Tetragonal Cs4HBr3 from first principles

Cs4HBr3 was built from Rb4HCl3 (P4/mmm; itself a randomly generated crystal) by replacing Cl by Br, then replacing Rb by Cs.

We optimised the atoms and lattice with plane-wave PBEsol in VASP, keeping the symmetry. We then ran the hybrid PBE0@PBE (GPAW) and r2SCAN (Quantum ESPRESSO) on the result. For comparison we relaxed it with the machine-learned potential PET-OMat-S.

The PBE0@PBE k-mesh misses a band edge, which was reached by a step of 0.28 eV along the PBEsol bands. The formation energy's elemental references include the Br2 molecule.

The crystal is tetragonal (P4/mmm). Its primitive cell in POSCAR format:
Cs4HBr3
1.0
-5.0192 0 0
0 -5.0192 0
0 0 14.0572
H Br Cs
1 3 4
Direct
0.5 0.5 0.5
0 0 0.253
0 0 0.747
0.5 0.5 0
0.5 0.5 0.7366
0 0 0.5
0.5 0.5 0.2634
0 0 0

At 0 K, PBEsol finds a vibration that is very soft or unstable.

Property | Method and value
Band gap (eV) | PBEsol gives 2.75, PBE0@PBE gives 4.56, r2SCAN gives 3.29
Formation energy (eV/atom) | PBEsol gives −1.451, PET-OMat-S gives −1.462
Volume per atom (Å³) | PBEsol gives 44.27, PET-OMat-S gives 47.82
Bulk modulus (GPa) | PBEsol gives 12, PET-OMat-S gives 10
Harmonic-mean electron mass (m_e) | PBEsol gives 0.498
Harmonic-mean hole mass (m_e) | PBEsol gives 1.49
Mean electronic permittivity | PBEsol gives 2.73
Shear modulus (GPa) | PBEsol gives 6, PET-OMat-S gives 5
Highest TO phonon at Γ (cm⁻¹) | PBEsol gives 457, PET-OMat-S gives 440

In PBEsol the gap is indirect. Local-orbital LDA in the program CP2K disagrees on the harmonic-mean electron mass, giving 0.944 m_e.

Computing times, on virtual CPUs of a shared server
Method | k-points | One run
PBEsol (VASP) | 5×5×2 | not given
r2SCAN (Quantum ESPRESSO) | 5×5×2 | 6.2 min on 4 CPUs
PBE0@PBE (GPAW) | 3×3×1 | not given
PET-OMat-S | n/a | under 1 s on 1 CPU
One run is the wall time to compute the 8-atom cell from scratch, at fixed geometry with those k-points, plus any analysis of its bands, orbitals and charges, which differs between methods.